Relaxed surfaces of GaSe (P63/mmc)

Miller indices refer to the conventional cell with roughly a = 3.7 Å, c = 15.9 Å. A slab's termination, or an adsorbate's site, needn't be the most stable one. Unless it was free, the lattice is the bulk crystal's, which may come from another functional.

A (0001) slab (4 Ga and 4 Se atoms), relaxed in r2SCAN:
8
Lattice="3.7326 0 0 -1.8663 3.2326 0 0 0 26.5165" pbc="T T F"
Se 1.866 1.078 6.673
Ga 0 2.155 7.843
Ga 0 2.155 10.28
Se 1.866 1.078 11.451
Se 0 2.155 15.066
Ga 1.866 1.078 16.236
Ga 1.866 1.078 18.674
Se 0 2.155 19.843

A (0001) slab with H added as an adsorbate (12 Ga, 1 H and 12 Se atoms, net moment 1 μB), relaxed in r2SCAN with the first 12 atoms held:
25
Lattice="0 6.4651 0 -5.599 3.2326 0 0 0 26.5165" pbc="T T F"
Se -1.866 1.078 5.423
Se -3.733 4.31 5.423
Se 0 4.31 5.423
Ga -3.733 2.155 6.593
Ga 0 2.155 6.593
Ga -1.866 5.388 6.593
Ga -3.733 2.155 9.03
Ga 0 2.155 9.03
Ga -1.866 5.388 9.03
Se -1.866 1.078 10.201
Se -3.733 4.31 10.201
Se 0 4.31 10.201
Se -0.016 2.143 13.802
Se -1.87 5.322 13.806
Se -3.789 8.646 13.806
Ga -1.923 7.507 14.911
Ga -3.765 4.328 15.007
Ga -5.597 7.502 15.007
Ga -1.806 1.109 17.331
Ga -3.625 4.384 17.454
Ga -5.479 7.595 17.453
Se -3.612 2.223 18.589
Se -1.745 5.454 18.589
Se -5.353 5.527 18.835
H -4.31 6.13 19.806

A (0001) slab with H added as an adsorbate (12 Ga, 1 H and 12 Se atoms, net moment 1 μB), relaxed in r2SCAN with the first 12 atoms held:
25
Lattice="0 6.4651 0 -5.599 3.2326 0 0 0 26.5165" pbc="T T F"
Se -1.866 1.078 5.423
Se -3.733 4.31 5.423
Se 0 4.31 5.423
Ga -3.733 2.155 6.593
Ga 0 2.155 6.593
Ga -1.866 5.388 6.593
Ga -3.733 2.155 9.03
Ga 0 2.155 9.03
Ga -1.866 5.388 9.03
Se -1.866 1.078 10.201
Se -3.733 4.31 10.201
Se 0 4.31 10.201
Se -0.037 2.162 13.763
Se -3.744 8.581 13.764
Se -1.899 5.366 13.854
Ga -3.861 4.235 14.938
Ga -0.001 4.313 14.974
Ga -1.862 7.537 14.974
H -5.105 3.514 16.195
Ga -1.858 1.074 17.406
Ga -5.596 7.547 17.406
Ga -3.853 4.24 17.46
Se -1.891 5.371 18.531
Se -0.038 2.164 18.621
Se -3.741 8.58 18.62

A (0001) slab (12 Ga and 12 Se atoms), relaxed in r2SCAN with the first 12 atoms held:
24
Lattice="0 6.4651 0 -5.599 3.2326 0 0 0 26.5165" pbc="T T F"
Se -1.866 1.078 5.423
Se -3.733 4.31 5.423
Se 0 4.31 5.423
Ga -3.733 2.155 6.593
Ga 0 2.155 6.593
Ga -1.866 5.388 6.593
Ga -3.733 2.155 9.03
Ga 0 2.155 9.03
Ga -1.866 5.388 9.03
Se -1.866 1.078 10.201
Se -3.733 4.31 10.201
Se 0 4.31 10.201
Se -3.723 2.159 13.835
Se -5.588 5.391 13.833
Se -1.856 5.39 13.836
Ga -1.855 1.081 15.002
Ga -3.723 4.314 15.006
Ga -5.588 7.545 15.006
Ga -1.852 1.083 17.439
Ga -3.72 4.315 17.443
Ga -5.586 7.547 17.443
Se -3.719 2.159 18.611
Se -5.587 5.392 18.613
Se -1.853 5.394 18.611

A (0001) slab (4 Ga and 4 Se atoms), relaxed in RPBE:
8
Lattice="3.7326 0 0 -1.8663 3.2326 0 0 0 26.6112" pbc="T T F"
Se 0 2.155 5.734
Ga 1.866 1.078 6.962
Ga 1.866 1.078 9.451
Se 0 2.155 10.679
Se 1.866 1.078 15.932
Ga 0 2.155 17.16
Ga 0 2.155 19.649
Se 1.866 1.078 20.877

A (0001) slab with H added as an adsorbate (12 Ga, 1 H and 12 Se atoms, net moment 0.3 μB), relaxed in RPBE with the first 18 atoms held:
25
Lattice="0 6.4651 0 -5.599 3.2326 0 0 0 26.6112" pbc="T T F"
Se -3.733 2.155 4.484
Se 0 2.155 4.484
Se -1.866 5.388 4.484
Ga -1.866 1.078 5.712
Ga -3.733 4.31 5.712
Ga 0 4.31 5.712
Ga -1.866 1.078 8.201
Ga -3.733 4.31 8.201
Ga 0 4.31 8.201
Se -3.733 2.155 9.429
Se 0 2.155 9.429
Se -1.866 5.388 9.429
Se -1.866 1.078 14.682
Se -3.733 4.31 14.682
Se 0 4.31 14.682
Ga -3.733 2.155 15.91
Ga 0 2.155 15.91
Ga -1.866 5.388 15.91
Ga -0.002 2.009 18.344
Ga -3.758 2.359 18.422
Ga -1.843 5.591 18.421
H -0.001 3.504 19.163
Se -1.921 1.247 19.668
Se -3.68 4.48 19.667
Se -0.002 4.984 19.978

A (0001) slab with H added as an adsorbate (12 Ga, 1 H and 12 Se atoms, net moment 1 μB), relaxed in RPBE with the first 18 atoms held:
25
Lattice="0 6.4651 0 -5.599 3.2326 0 0 0 26.6112" pbc="T T F"
Se -3.733 2.155 4.484
Se 0 2.155 4.484
Se -1.866 5.388 4.484
Ga -1.866 1.078 5.712
Ga -3.733 4.31 5.712
Ga 0 4.31 5.712
Ga -1.866 1.078 8.201
Ga -3.733 4.31 8.201
Ga 0 4.31 8.201
Se -3.733 2.155 9.429
Se 0 2.155 9.429
Se -1.866 5.388 9.429
Se -1.866 1.078 14.682
Se -3.733 4.31 14.682
Se 0 4.31 14.682
Ga -3.733 2.155 15.91
Ga 0 2.155 15.91
Ga -1.866 5.388 15.91
Ga -3.733 2.298 18.368
Ga -5.575 5.554 18.428
Ga -1.89 5.553 18.429
Se -1.855 1.257 19.632
Se -0.011 4.489 19.633
Se -3.734 4.649 19.923
H -3.739 5.869 20.887

A (0001) slab with H added as an adsorbate (12 Ga, 1 H and 12 Se atoms, net moment 0.3 μB), relaxed in RPBE with the first 18 atoms held:
25
Lattice="0 6.4651 0 -5.599 3.2326 0 0 0 26.6112" pbc="T T F"
Se -3.733 2.155 4.484
Se 0 2.155 4.484
Se -1.866 5.388 4.484
Ga -1.866 1.078 5.712
Ga -3.733 4.31 5.712
Ga 0 4.31 5.712
Ga -1.866 1.078 8.201
Ga -3.733 4.31 8.201
Ga 0 4.31 8.201
Se -3.733 2.155 9.429
Se 0 2.155 9.429
Se -1.866 5.388 9.429
Se -1.866 1.078 14.682
Se -3.733 4.31 14.682
Se 0 4.31 14.682
Ga -3.733 2.155 15.91
Ga 0 2.155 15.91
Ga -1.866 5.388 15.91
H -5.362 3.103 17.334
Ga -0.1 2.191 18.406
Ga -4.097 2.367 18.42
Ga -1.949 5.458 18.408
Se -2.049 1.185 19.513
Se -3.852 4.433 19.706
Se -0.164 4.353 19.704

A (0001) slab (12 Ga and 12 Se atoms), relaxed in RPBE with the first 18 atoms held:
24
Lattice="0 6.4651 0 -5.599 3.2326 0 0 0 26.6112" pbc="T T F"
Se -3.733 2.155 4.484
Se 0 2.155 4.484
Se -1.866 5.388 4.484
Ga -1.866 1.078 5.712
Ga -3.733 4.31 5.712
Ga 0 4.31 5.712
Ga -1.866 1.078 8.201
Ga -3.733 4.31 8.201
Ga 0 4.31 8.201
Se -3.733 2.155 9.429
Se 0 2.155 9.429
Se -1.866 5.388 9.429
Se -1.866 1.078 14.682
Se -3.733 4.31 14.682
Se 0 4.31 14.682
Ga -3.733 2.155 15.91
Ga 0 2.155 15.91
Ga -1.866 5.388 15.91
Ga -3.733 2.159 18.398
Ga -5.598 5.392 18.398
Ga -1.866 5.391 18.398
Se -1.866 1.079 19.626
Se -3.733 4.313 19.628
Se 0 4.312 19.627

A (0001) slab (4 Ga and 4 Se atoms), relaxed in r2SCAN+rVV10:
8
Lattice="3.7326 0 0 -1.8663 3.2326 0 0 0 26.5296" pbc="T T F"
Se 1.866 1.078 6.835
Ga 0 2.155 8.002
Ga 0 2.155 10.433
Se 1.866 1.078 11.6
Se 0 2.155 14.929
Ga 1.866 1.078 16.097
Ga 1.866 1.078 18.527
Se 0 2.155 19.695

A (0001) slab (8 Ga and 8 Se atoms), relaxed in r2SCAN+rVV10 with the first 8 atoms held:
16
Lattice="3.7326 0 0 -1.8663 3.2326 0 0 0 42.2294" pbc="T T F"
Se 0 2.155 14.82
Ga 1.866 1.078 15.975
Ga 1.866 1.078 18.405
Se 0 2.155 19.56
Se 1.866 1.078 22.67
Ga 0 2.155 23.825
Ga 0 2.155 26.255
Se 1.866 1.078 27.41
Se 1.866 1.078 6.733
Ga 0 2.155 7.9
Ga 0 2.155 10.331
Se 1.866 1.078 11.498
Se 0 2.155 30.732
Ga 1.866 1.078 31.899
Ga 1.866 1.078 34.33
Se 0 2.155 35.497
